Relaxed surfaces of CsTa8B2Te8 (P4/m)

Miller indices refer to the conventional cell with roughly a = 10.4 Å, c = 4.7 Å. A slab's termination, or an adsorbate's site, needn't be the most stable one. Unless it was free, the lattice is the bulk crystal's, which may come from another functional.

A (110) slab (6 B, 3 Cs, 24 Ta and 24 Te atoms), relaxed in r2SCAN:
57
Lattice="4.732 0 0 0 14.6422 0 0 0 38.597" pbc="T T F"
Te 0 13.77 8.048
Te 2.366 2.076 8.5
Te 2.366 11.323 9.771
Ta 2.366 14.172 9.761
Ta 0 1.181 9.987
Ta 0 12.81 10.703
Te 0 3.873 10.944
Ta 2.366 2.078 11.341
B 1.082 0.017 11.82
B 3.65 0.017 11.82
Ta 2.366 12.593 12.32
Cs 2.366 7.088 12.548
Te 0 10.822 12.755
Ta 0 1.868 12.972
Ta 0 13.515 13.667
Ta 2.366 0.516 13.874
Te 2.366 3.348 13.895
Te 2.366 12.63 15.166
Te 0 6.159 15.547
Te 0 0.915 15.654
Te 2.366 9.151 15.831
Ta 2.366 6.691 17.296
Ta 0 8.338 17.389
Te 2.366 3.841 17.475
Te 0 11.084 18.142
Ta 0 5.408 18.285
Ta 2.366 9.332 18.671
Cs 2.366 0 19.298
B 1.065 7.321 19.298
B 3.667 7.321 19.298
Ta 2.366 5.31 19.926
Ta 0 9.234 20.312
Te 0 3.558 20.455
Te 2.366 10.801 21.122
Ta 0 6.304 21.208
Ta 2.366 7.951 21.301
Te 2.366 5.491 22.766
Te 0 13.727 22.943
Te 0 8.483 23.05
Te 2.366 2.012 23.431
Te 2.366 11.294 24.702
Ta 2.366 14.126 24.723
Ta 0 1.127 24.93
Ta 0 12.774 25.625
Te 0 3.82 25.842
Cs 2.366 7.554 26.048
Ta 2.366 2.049 26.277
B 1.082 14.625 26.777
B 3.65 14.625 26.777
Ta 2.366 12.564 27.256
Te 0 10.769 27.653
Ta 0 1.832 27.894
Ta 0 13.461 28.61
Ta 2.366 0.47 28.836
Te 2.366 3.319 28.826
Te 2.366 12.566 30.097
Te 0 0.872 30.549

A (101) slab (6 B, 3 Cs, 24 Ta and 24 Te atoms), relaxed in r2SCAN with the first 25 atoms held:
57
Lattice="10.3536 0 0 0 11.3837 0 0 0 30.1279" pbc="T T F"
Te 1.073 8.344 12.494
Te 6.932 2.174 12.712
Ta 9.776 2.033 12.777
B 0 4.373 12.87
Te 1.935 0.822 13.33
Ta 9.334 6.588 13.296
Ta 1.837 5.845 13.636
Te 6.586 5.893 13.614
Te 3.768 3.942 14.506
Ta 8.516 3.99 14.484
Ta 1.019 3.247 14.824
Te 8.419 9.013 14.79
B 0 5.462 15.25
Ta 0.577 7.802 15.343
Te 3.421 7.661 15.408
Te 9.281 1.49 15.626
Ta 8.264 6.426 15.972
Cs 5.177 0.209 16.212
Ta 2.09 5.376 16.452
Te 1.073 10.311 16.798
Te 6.932 4.141 17.016
Ta 9.776 4 17.081
B 0 6.34 17.173
Te 1.935 2.789 17.634
Ta 9.334 8.555 17.6
Te 0.819 4.958 7.191
Te 7.285 3.038 8.101
Te 3.029 1.461 8.817
Ta 9.281 4.583 9.078
Ta 1.844 3.834 9.415
Te 8.43 6.939 10.208
Ta 8.414 2.094 10.355
Te 9.399 10.95 10.385
Ta 1.111 1.309 10.708
B 10.343 3.374 10.796
Te 3.461 5.541 10.836
Ta 0.567 5.755 11.111
Ta 8.336 4.482 11.742
Cs 5.332 9.062 11.791
Ta 2.026 3.454 12.215
Ta 1.846 7.804 17.887
Te 6.603 7.891 17.994
Ta 8.526 5.923 18.762
Te 3.776 5.961 18.851
Ta 1.041 5.193 19.086
B 0.018 7.316 19.319
Te 8.487 10.984 19.377
Ta 0.574 9.681 19.578
Te 9.311 3.476 20.023
Te 3.327 9.715 19.984
Ta 8.349 8.33 20.217
Cs 5.251 2.962 20.592
Ta 2.05 7.343 20.656
B 0.029 8.126 21.051
Ta 9.831 6.007 21.29
Te 7.079 6.306 21.6
Te 1.911 4.992 22.132

A (101) slab (10 B, 5 Cs, 40 Ta and 40 Te atoms), relaxed in r2SCAN with the first 25 atoms held:
95
Lattice="10.3536 0 0 0 11.3837 0 0 0 38.7354" pbc="T T F"
Te 1.073 10.311 16.798
Te 6.932 4.141 17.016
Ta 9.776 4 17.081
B 0 6.34 17.173
Te 1.935 2.789 17.634
Ta 9.334 8.555 17.6
Ta 1.837 7.812 17.94
Te 6.586 7.86 17.918
Te 3.768 5.909 18.81
Ta 8.516 5.957 18.788
Ta 1.019 5.213 19.127
Te 8.419 10.98 19.094
B 0 7.429 19.554
Ta 0.577 9.769 19.647
Te 3.421 9.628 19.711
Te 9.281 3.457 19.93
Ta 8.264 8.393 20.276
Cs 5.177 2.176 20.516
Ta 2.09 7.343 20.756
Te 1.073 0.895 21.101
Te 6.932 6.108 21.32
Ta 9.776 5.967 21.384
B 0 8.307 21.477
Te 1.935 4.756 21.938
Ta 9.334 10.522 21.904
Te 0.834 4.845 7.139
Te 7.292 3.045 8.141
Te 3.027 1.426 8.908
Ta 9.321 4.569 9.066
Ta 1.836 3.807 9.414
Te 9.452 10.91 9.737
Te 8.458 6.895 10.2
Ta 8.479 1.98 10.315
Ta 0.996 1.216 10.682
B 10.341 3.314 10.744
Te 3.456 5.468 10.843
Ta 0.565 5.679 11.148
Cs 5.236 9.065 11.749
Ta 8.381 4.429 11.753
Ta 1.957 3.4 12.234
Te 1.099 8.259 12.349
Te 6.867 2.047 12.516
Ta 9.769 2.138 12.841
Te 1.895 0.66 13.202
B 10.348 4.468 13.165
Ta 9.338 6.601 13.304
Te 6.602 5.865 13.518
Ta 1.859 5.837 13.658
Te 3.747 3.856 14.449
Ta 8.483 3.992 14.535
Te 8.437 9.018 14.727
Ta 1.017 3.217 14.888
B -0.001 5.414 15.185
Ta 0.583 7.763 15.348
Te 3.441 7.637 15.372
Te 9.23 1.46 15.586
Ta 8.297 6.431 15.97
Cs 5.177 11.224 16.358
Ta 2.061 5.376 16.452
Ta 1.834 9.771 22.241
Te 6.583 9.83 22.218
Te 3.765 7.861 23.115
Ta 8.514 7.928 23.093
Te 8.421 1.579 23.375
Ta 1.013 7.18 23.435
B 10.352 9.374 23.811
Ta 0.587 0.34 23.942
Te 3.447 0.206 23.996
Te 9.261 5.434 24.242
Ta 8.282 10.37 24.58
Cs 5.404 4.229 24.959
Ta 2.079 9.305 25.056
Te 1.1 2.888 25.422
Te 6.911 8.094 25.642
Ta 9.771 7.957 25.69
B 0.005 10.324 25.873
Ta 9.335 1.114 26.129
Te 1.936 6.714 26.267
Ta 1.863 0.364 26.471
Te 6.605 0.464 26.568
Te 3.774 9.908 27.45
Ta 8.508 9.875 27.366
Ta 1.043 9.129 27.7
B 0.016 11.269 27.881
Te 8.497 3.568 27.951
Ta 0.578 2.254 28.149
Te 3.321 2.304 28.624
Te 9.298 7.436 28.635
Ta 8.347 0.914 28.778
Ta 2.046 11.305 29.24
Cs 5.217 6.947 29.255
B 0.021 0.701 29.614
Ta 9.82 9.971 29.871
Te 7.069 10.298 30.189
Te 1.9 8.962 30.735

A (221) slab (8 B, 4 Cs, 32 Ta and 32 Te atoms), relaxed in r2SCAN with the first 48 atoms held:
76
Lattice="14.0272 0 0 6.3852 12.4897 0 0 0 32.2168" pbc="T T F"
Te 8.827 1.388 12.405
Ta 7.402 3.851 12.495
B 3.736 2.286 12.992
Ta 5.992 1.455 13.191
Te 17.049 6.289 13.176
Ta 9.991 12.328 13.335
Te 6.838 6.418 13.605
Ta 7.216 11.744 13.749
Ta 4.876 4.237 13.837
Cs 13.059 7.991 13.793
Te 5.254 9.563 13.981
Ta 2.101 3.653 14.25
Ta 13.742 2.036 14.394
Te 9.07 9.692 14.409
B 1.97 1.205 14.594
Te 15.951 10.992 15.14
Ta 18.717 12.13 15.09
Te 10.907 2.103 15.181
Te 6.975 3.035 15.341
Te 12.019 11.924 15.3
Ta 4.209 1.898 15.39
B 0.544 0.333 15.887
Te 13.856 4.335 16.072
Ta 9.184 11.992 16.086
Ta 6.798 10.374 16.231
Te 3.645 4.464 16.5
Ta 18.051 9.791 16.644
Ta 1.683 2.284 16.732
Cs 9.867 6.037 16.688
Te 16.089 7.61 16.876
Ta 12.935 1.7 17.145
Ta 10.549 0.083 17.29
Te 5.878 7.739 17.304
B 19.19 11.742 17.489
Te 12.759 9.039 18.035
Ta 15.524 10.177 17.986
Te 7.714 0.15 18.076
Te 3.782 1.082 18.236
Te 8.827 9.971 18.195
Ta 7.402 12.434 18.286
B 17.763 10.869 18.783
Te 10.663 2.382 18.967
Ta 5.992 10.038 18.982
Ta 17.633 8.421 19.126
Te 14.48 2.511 19.395
Ta 14.858 7.837 19.539
Ta 12.518 0.33 19.627
Cs 6.674 4.084 19.583
Te 7.315 2.529 8.081
Te 2.917 2.971 8.815
Te 5.55 6.518 9.016
Ta 5.414 3.84 9.488
Ta 6.845 1.655 10.592
Ta 4.033 1.344 10.872
Te 8.488 11.688 10.927
Cs 16.749 10.376 11.288
Te 12.213 11.666 11.312
Ta 3.01 3.953 11.503
Ta 5.233 5.714 11.57
B 5.246 3.19 11.744
Te 14.207 4.059 12.062
Te 12.808 0.515 12.214
Ta 1.529 1.606 12.218
Ta 16.138 12.254 20.007
Ta 13.813 10.604 20.102
B 16.127 9.87 20.245
Te 16.461 5.777 20.389
Te 6.944 11.601 21.139
Te 5.555 7.982 21.178
Ta 18.252 10.509 21.158
B 14.81 9.08 21.359
Ta 16.774 8.149 21.801
Te 7.266 0.175 21.96
Te 11.185 0.511 22.346
Ta 15.672 10.842 22.403
Te 17.389 9.51 24.098

A (211) slab (8 B, 4 Cs, 32 Ta and 32 Te atoms), relaxed in r2SCAN with the first 43 atoms held:
76
Lattice="11.3837 0 0 -3.934 13.4643 0 0 0 32.8347" pbc="T T F"
B 5.043 8.869 12.65
Ta 7.383 8.365 12.948
Ta 4.958 6.494 13.062
Ta 6.17 10.902 13.501
Ta 2.828 8.358 13.63
Ta 4.041 12.766 14.069
Ta 1.615 10.894 14.183
B 3.955 10.391 14.481
Te 7.243 6.137 14.716
Te 7.442 2.099 14.809
Te -0.895 12.205 14.985
Ta 5.426 8.488 15.066
Te 6.627 13.402 15.077
Cs -0.209 4.273 15.22
Ta 5.539 0.059 15.374
Te 0.404 8.608 15.363
Te 7.926 9.806 15.456
Te 3.523 6.447 15.631
Te 3.723 2.409 15.724
B 3.076 11.62 15.959
Ta 5.416 11.117 16.257
Ta 2.991 9.245 16.371
Ta 8.137 0.189 16.81
Ta 0.861 11.109 16.939
Ta 6.008 2.053 17.378
Ta 3.582 0.181 17.493
B 1.988 13.142 17.79
Te 5.276 8.889 18.026
Te 5.475 4.851 18.118
Te 1.072 1.492 18.294
Te 8.594 2.69 18.386
Ta 3.459 11.239 18.375
Cs 9.208 7.025 18.53
Ta 3.572 2.81 18.684
Te -1.563 11.36 18.673
Te 5.959 12.557 18.765
Te 1.557 9.199 18.941
Te 1.756 5.161 19.033
B 5.043 0.907 19.269
Ta 7.383 0.404 19.567
Ta 1.024 11.996 19.681
Ta 6.17 2.94 20.12
Ta 2.828 0.396 20.249
Te 7.982 8.309 7.592
Te 4.458 5.749 7.762
Ta 5.598 7.957 8.818
Te 3.932 10.107 8.866
Ta 8.175 8.166 10.271
Ta 4.858 5.533 10.42
Ta 6.018 9.918 10.846
Te 6.431 3.4 10.95
Ta 3.692 8.096 10.946
B 6.068 7.46 11.071
Te -1.475 6.272 11.157
Te 5.512 12.728 11.387
Te 1.161 9.337 11.557
Te -2.643 10.509 11.562
Te 2.512 5.566 11.835
Ta 7.378 5.725 11.974
Cs 2.176 1.017 12.134
Ta 3.582 10.737 12.063
Te 1.802 13.075 12.356
Ta 4.045 4.728 20.616
Ta 1.7 2.909 20.73
B 4.052 2.307 20.948
Te 3.287 11.654 21.366
Ta 5.454 0.518 21.66
Cs 7.09 10.638 21.717
Te 6.366 5.602 21.89
Te 0.369 0.955 22.164
Te 7.872 1.935 22.152
B 3.237 3.447 22.222
Te -0.442 12.023 22.348
Ta 5.363 3.175 22.785
Ta 3.016 1.35 22.898
Te 5.027 1.285 24.763

A (121) slab (8 B, 4 Cs, 32 Ta and 32 Te atoms), relaxed in r2SCAN with the first 46 atoms held:
76
Lattice="11.3837 0 0 3.934 13.4643 0 0 0 33.0454" pbc="T T F"
Cs 9.626 1.522 12.596
Ta 4 9.253 12.895
Ta 8.555 9.925 13.012
B 6.34 8.869 13.336
Ta 5.957 11.313 13.403
Te 10.98 11.584 13.575
Te 3.942 4.266 13.693
Te 10.311 7.803 13.733
Ta 5.376 6.801 14.117
Te 7.661 5.109 14.165
Te 2.174 0.686 14.337
Ta 8.393 12.459 14.385
Te 5.893 1.529 14.809
Te 3.457 11.456 14.77
Te 2.789 7.675 14.927
Ta 7.812 7.946 15.1
B 7.429 10.391 15.167
Ta 5.213 9.334 15.49
Ta 9.769 10.006 15.607
Cs 11.593 4.273 15.906
Ta 5.967 12.005 16.205
Ta 10.522 12.677 16.322
B 8.307 11.62 16.645
Ta 3.99 0.6 16.712
Te 9.013 0.871 16.885
Te 5.909 7.017 17.003
Te 12.278 10.555 17.042
Ta 7.343 9.552 17.426
Te 9.628 7.86 17.475
Te 4.141 3.438 17.647
Ta 6.426 1.746 17.695
Te 1.49 0.743 18.079
Te 7.86 4.281 18.118
Te 4.756 10.427 18.236
Ta 9.779 10.697 18.409
B 9.395 13.142 18.476
Ta 7.18 12.085 18.8
Ta 11.736 12.758 18.916
Cs 2.176 7.025 19.215
Ta 4 1.292 19.514
Ta 8.555 1.964 19.631
B 6.34 0.907 19.955
Ta 5.957 3.352 20.021
Te 10.98 3.623 20.194
Te 7.876 9.769 20.312
Te 14.245 13.306 20.352
Te 5.2 8.405 7.719
Te 6.51 4.539 9.388
Ta 6.529 7.231 9.747
Te 13.17 7.043 10.068
Ta 3.999 8.599 10.132
Te 8.882 8.568 10.068
Te 3.964 11.244 10.839
Ta 6.421 9.698 11.172
Te 7.825 12.189 11.43
Ta 5.794 5.255 11.892
B 5.439 7.639 11.856
Ta 3.357 6.568 12.217
Ta 7.749 7.304 12.355
Te 11.601 10.59 20.798
Ta 9.31 12.316 20.756
Ta 8.367 4.39 20.96
Te 6.293 6.23 21.194
Te 3.509 3.541 21.493
B 7.341 2.276 21.633
Te 6.735 13.231 21.571
Ta 11.746 13.405 21.685
Ta 5.212 1.338 22.099
Ta 9.718 2.018 22.13
Cs 4.372 10.42 22.269
Ta 6.047 3.956 22.784
B 8.18 3.384 22.919
Te 9.906 12.566 23.691
Ta 7.391 1.58 23.944
Te 9.745 0.156 24.199
Te 5.128 2.709 25.044

A (201) slab (6 B, 3 Cs, 24 Ta and 24 Te atoms), relaxed in r2SCAN with the first 28 atoms held:
57
Lattice="10.3536 0 0 0 14.0272 0 0 0 29.9622" pbc="T T F"
Ta 2.09 9.152 12.868
Ta 9.334 12.53 12.985
Te 9.281 5.2 13.274
B 0 10.291 13.259
Ta 1.837 11.926 13.537
Te 6.586 11.966 13.501
Te 8.419 1.268 13.663
Te 6.932 8.15 13.784
Ta 9.776 8.035 13.888
Cs 5.177 4.16 14.225
Ta 0.577 0.286 14.561
Te 3.421 0.171 14.666
Te 1.935 7.052 14.787
Te 3.768 10.382 14.949
Ta 8.516 10.422 14.913
Te 1.073 3.121 15.175
B 0 12.057 15.191
Ta 1.019 9.818 15.464
Ta 8.264 13.196 15.582
Ta 2.09 12.344 16.361
Ta 9.334 1.695 16.478
Te 9.281 8.393 16.767
B 0 13.484 16.751
Ta 1.837 1.092 17.03
Te 6.586 1.131 16.994
Te 8.419 4.461 17.156
Te 6.932 11.342 17.277
Ta 9.776 11.228 17.381
Te 1.004 10.548 8.173
Te 7.949 7.159 8.793
Ta 9.296 9.357 9.562
Te 2.28 5.873 9.823
Ta 1.487 8.486 9.993
Te 8.364 11.987 10.145
Cs 4.949 13.868 10.689
Te 3.491 10.314 10.828
Ta 0.605 11.075 11.112
Ta 8.773 7.216 11.39
Te 1.125 13.892 11.6
B 0.005 8.909 11.785
Ta 0.988 6.615 12.062
Ta 8.29 10.003 12.153
Cs 5.257 7.873 17.5
Ta 0.525 3.392 18.003
Te 1.932 10.259 18.314
Te 3.287 3.565 18.414
Ta 8.507 13.573 18.366
B 10.339 1.059 18.521
Te 3.739 13.652 18.553
Ta 1.014 12.983 18.92
Ta 8.296 2.314 18.989
Ta 1.994 1.532 19.792
B 10.313 2.387 19.877
Te 9.279 11.675 20.352
Ta 9.747 0.444 20.777
Te 7.036 0.876 20.963
Te 1.797 13.864 21.951

A (201) slab (10 B, 5 Cs, 40 Ta and 40 Te atoms), relaxed in r2SCAN with the first 28 atoms held:
95
Lattice="10.3536 0 0 0 14.0272 0 0 0 36.9476" pbc="T T F"
Ta 2.09 12.344 16.361
Ta 9.334 1.695 16.478
Te 9.281 8.393 16.767
B 0 13.484 16.751
Ta 1.837 1.092 17.03
Te 6.586 1.131 16.994
Te 8.419 4.461 17.156
Te 6.932 11.342 17.277
Ta 9.776 11.228 17.381
Cs 5.177 7.353 17.718
Ta 0.577 3.478 18.054
Te 3.421 3.364 18.158
Te 1.935 10.245 18.28
Te 3.768 13.575 18.441
Ta 8.516 13.614 18.405
B 0 1.222 18.684
Te 1.073 6.313 18.668
Ta 1.019 13.011 18.957
Ta 8.264 2.362 19.074
Ta 2.09 1.51 19.853
Ta 9.334 4.888 19.971
B 0 2.649 20.244
Te 9.281 11.585 20.26
Ta 1.837 4.284 20.522
Te 6.586 4.324 20.486
Te 8.419 7.654 20.648
Te 6.932 0.508 20.769
Ta 9.776 0.393 20.874
Te 0.824 9.008 7.651
Te 7.273 7.604 9.192
Ta 9.323 9.323 9.588
Te 8.459 11.892 9.959
Ta 1.829 8.692 10.132
Te 3.021 6.269 10.365
Cs 5.103 0.177 10.959
Te 3.466 10.701 10.978
Ta 0.574 11.017 11.216
Ta 8.493 7.232 11.571
B 10.349 8.637 11.563
Te 1.101 13.86 11.567
Te 9.465 4.718 11.763
Ta 1.005 6.621 12.138
Ta 8.391 10.004 12.185
Ta 1.97 9.179 12.944
Ta 9.346 12.546 12.989
Te 6.612 11.895 13.44
B 0.009 10.477 13.511
Te 8.431 1.252 13.61
Ta 1.868 11.936 13.55
Te 6.892 7.966 13.665
Ta 9.79 8.161 13.925
Te 3.456 0.138 14.642
Ta 0.591 0.248 14.578
Cs 5.23 3.749 14.638
Te 1.92 6.871 14.707
Te 3.766 10.295 14.907
Ta 8.5 10.436 14.96
Te 1.074 3.101 15.139
B 0.014 11.996 15.15
Ta 1.041 9.821 15.531
Ta 8.304 13.195 15.577
Cs 5.495 10.557 21.418
Ta 0.591 6.648 21.558
Te 3.455 6.54 21.655
Te 1.941 13.43 21.775
Te 3.766 2.74 21.915
Ta 8.512 2.765 21.911
B 0.003 4.366 22.141
Te 1.107 9.518 22.192
Ta 1.016 2.168 22.455
Ta 8.29 5.547 22.568
Ta 2.083 4.686 23.358
Ta 9.334 8.054 23.4
Te 9.282 0.732 23.769
B 0.005 5.912 23.821
Ta 1.871 7.433 23.966
Te 6.599 7.558 24.015
Te 6.92 3.728 24.265
Ta 9.77 3.596 24.368
Te 8.498 10.93 24.377
Cs 5.191 0.28 24.468
Ta 0.581 9.735 24.986
Te 1.922 2.583 25.285
Ta 8.502 5.922 25.365
Te 3.329 9.905 25.417
Te 3.759 5.948 25.499
B 0.012 7.402 25.455
Ta 1.033 5.308 25.917
Ta 8.342 8.663 25.986
Ta 2.041 7.84 26.753
B 0.014 8.703 26.841
Te 9.288 3.993 27.315
Ta 9.8 6.771 27.753
Te 7.078 7.209 27.942
Te 1.843 6.194 28.951

A (111) slab (6 B, 3 Cs, 24 Ta and 24 Te atoms), relaxed in r2SCAN with the first 26 atoms held:
57
Lattice="11.3837 0 0 1.967 11.2124 0 0 0 30.2293" pbc="T T F"
Ta 9.35 5.39 12.616
Te 5.69 9.725 12.606
Ta 4.795 4.782 12.926
B 7.01 5.888 12.923
Te 3.039 7.022 12.988
Ta 7.975 8.094 13.059
Ta 7.393 3.571 13.708
Te 2.371 3.364 13.953
Cs 13.142 11.037 14.022
Te 10.561 7.497 14.091
Ta 5.539 7.29 14.336
Ta 4.958 2.767 14.986
Te 9.893 3.839 15.057
B 5.922 4.974 15.121
Ta 8.137 6.079 15.119
Te 7.243 1.137 15.439
Ta 3.582 5.471 15.429
Te 7.442 8.739 15.88
Te 3.523 0.471 16.138
Ta 7.383 3.738 16.59
Te 3.723 8.073 16.58
Ta 2.828 3.13 16.9
B 5.043 4.236 16.897
Te 1.072 5.37 16.962
Ta 6.008 6.442 17.033
Ta 5.426 1.92 17.682
Te 8.421 5.192 7.287
Te 6.426 9.045 7.992
Ta 6.831 6.552 8.993
Te 4.523 5.234 9.614
Te 11.89 6.437 9.666
Ta 9.418 5.304 9.792
Cs 1.896 2.621 10.165
Ta 7.385 8.973 10.511
B 8.016 6.759 11.009
Te 9.681 10.337 11.037
Te 9.391 2.896 11.147
Ta 6.973 4.535 11.058
Ta 10.147 7.678 11.339
Ta 5.606 7.082 11.529
Te 5.555 2.199 11.995
Te 8.604 5.827 18.088
Te 0.377 1.67 18.188
Ta 3.583 5.671 18.256
Cs 10.526 9.27 18.343
Ta 3.024 1.222 18.912
B 4.056 3.434 18.898
Te 7.883 2.186 19.141
Ta 6.179 4.465 19.058
Ta 1.684 3.84 19.33
Te 7.054 10.746 19.655
Te 5.427 7.067 19.926
Ta 5.354 2.17 20.511
B 3.231 2.764 20.473
Te 1.683 6.22 20.746
Ta 4.032 4.773 20.924
Te 6.257 4.004 22.335

A (111) slab (10 B, 5 Cs, 40 Ta and 40 Te atoms), relaxed in r2SCAN with the first 26 atoms held:
95
Lattice="11.3837 0 0 1.967 11.2124 0 0 0 38.1775" pbc="T T F"
Ta 7.383 3.738 16.59
Te 3.723 8.073 16.58
Ta 2.828 3.13 16.9
B 5.043 4.236 16.897
Te 1.072 5.37 16.962
Ta 6.008 6.442 17.033
Ta 5.426 1.92 17.682
Te 0.404 1.712 17.927
Cs 11.175 9.385 17.996
Te 8.594 5.845 18.065
Ta 3.572 5.638 18.31
Ta 2.991 1.115 18.96
Te 7.926 2.187 19.031
B 3.955 3.322 19.096
Ta 6.17 4.427 19.093
Ta 1.615 3.819 19.403
Te 7.243 10.697 19.413
Te 5.475 7.087 19.854
Te 3.523 10.031 20.112
Ta 5.416 2.086 20.564
Te 1.756 6.421 20.554
Ta 0.861 1.479 20.874
B 3.076 2.584 20.871
Te 10.489 3.719 20.936
Ta 4.041 4.79 21.007
Ta 3.459 0.268 21.656
Te 8.419 5.075 7.333
Te 6.489 8.979 8.016
Ta 6.849 6.489 9.015
Te 4.527 5.234 9.678
Te 11.872 6.346 9.722
Ta 9.401 5.234 9.84
Cs 1.916 2.545 10.159
Ta 7.556 8.973 10.496
Te 9.937 10.269 10.466
B 8.062 6.754 10.982
Ta 6.962 4.549 11.125
Te 9.352 2.87 11.234
Ta 10.149 7.714 11.324
Ta 5.693 7.094 11.567
Te 5.553 2.186 12.019
Te 5.842 9.848 12.447
Ta 9.242 5.402 12.683
Ta 4.795 4.783 12.932
Te 3.112 7.08 12.872
Ta 7.964 7.974 13.123
B 6.909 5.792 13.212
Ta 7.395 3.54 13.733
Te 2.366 3.404 13.905
Te 10.702 7.545 14.001
Cs 0.114 0.073 14.303
Ta 5.528 7.312 14.379
Ta 4.96 2.807 14.99
Te 9.921 3.828 14.997
B 5.972 5.011 15.068
Ta 8.162 6.07 15.188
Te 7.246 1.125 15.403
Ta 3.62 5.468 15.434
Te 7.492 8.759 15.851
Te 3.529 0.486 16.115
Te 9.81 0.07 21.879
Te 6.63 4.191 22.042
Cs 9.144 7.852 22.198
Ta 1.611 3.991 22.284
Ta 2.991 10.698 22.94
Te 5.957 0.522 22.995
B 2.014 1.695 23.028
Ta 4.209 2.773 23.074
Ta 11.044 2.184 23.375
Te 5.272 9.032 23.394
Te 3.52 5.435 23.826
Te 1.536 8.383 24.115
Ta 3.427 0.434 24.539
Te 11.18 4.801 24.529
Ta 12.245 11.066 24.773
B 1.058 0.903 24.938
Te 8.502 2.077 24.927
Ta 2.077 3.132 24.987
Ta 3.494 9.838 25.591
Te 4.664 2.513 26.033
Te 9.789 9.574 26.132
Ta 11.023 2.392 26.201
Cs 6.607 5.898 26.182
B 0.126 0.14 26.793
Ta 12.449 9.138 26.825
Ta 2.256 1.169 27.02
Te 5.924 10.096 27.078
Ta 9.134 0.538 27.244
Te 3.11 7.446 27.594
Te 1.49 3.776 27.865
Ta 3.394 10.085 28.427
B 12.657 10.683 28.376
Te 9.109 2.901 28.694
Ta 11.474 1.483 28.839
Te 2.334 0.715 30.24

A (001) slab (6 B, 3 Cs, 24 Ta and 24 Te atoms), relaxed in r2SCAN with the first 19 atoms held:
57
Lattice="10.3536 0 0 0 10.3536 0 0 0 29.267" pbc="T T F"
Ta 1.837 1.019 12.922
Te 6.586 1.073 12.922
Ta 9.334 1.837 12.922
Te 1.073 3.768 12.922
Cs 5.177 5.177 12.922
Te 9.281 6.586 12.922
Ta 1.019 8.516 12.922
Te 3.768 9.281 12.922
Ta 8.516 9.334 12.922
B 0 0 14.231
Ta 8.264 0.577 15.288
Te 3.421 1.935 15.288
Ta 0.577 2.09 15.288
Te 8.419 3.421 15.288
Te 1.935 6.932 15.288
Ta 9.776 8.264 15.288
Te 6.932 8.419 15.288
Ta 2.09 9.776 15.288
B 0 0 16.345
Te 7.279 0.915 6.821
Te 0.915 3.075 6.821
Te 9.439 7.279 6.821
Te 3.075 9.439 6.821
Cs 5.177 5.177 7.927
Ta 1.861 1.012 8.305
Ta 9.342 1.861 8.305
Ta 1.012 8.492 8.305
Ta 8.492 9.342 8.305
B 0 0 9.257
Te 3.481 1.925 10.342
Te 8.428 3.481 10.342
Te 1.925 6.872 10.342
Te 6.872 8.428 10.342
Ta 8.367 0.572 10.628
Ta 0.572 1.986 10.628
Ta 9.781 8.367 10.628
Ta 1.986 9.781 10.628
B 0 0 11.861
Ta 1.848 1.012 17.6
Ta 9.341 1.848 17.6
Ta 1.012 8.505 17.6
Ta 8.505 9.341 17.6
Te 6.595 1.11 17.723
Te 1.11 3.759 17.723
Te 9.244 6.595 17.723
Te 3.759 9.244 17.723
B 0 0 18.692
Cs 5.177 5.177 18.665
Ta 8.334 0.578 19.929
Ta 0.578 2.019 19.929
Ta 9.776 8.334 19.929
Ta 2.019 9.776 19.929
Te 3.314 1.824 20.346
Te 8.53 3.314 20.346
Te 1.824 7.04 20.346
Te 7.04 8.53 20.346
B 0 0 20.6
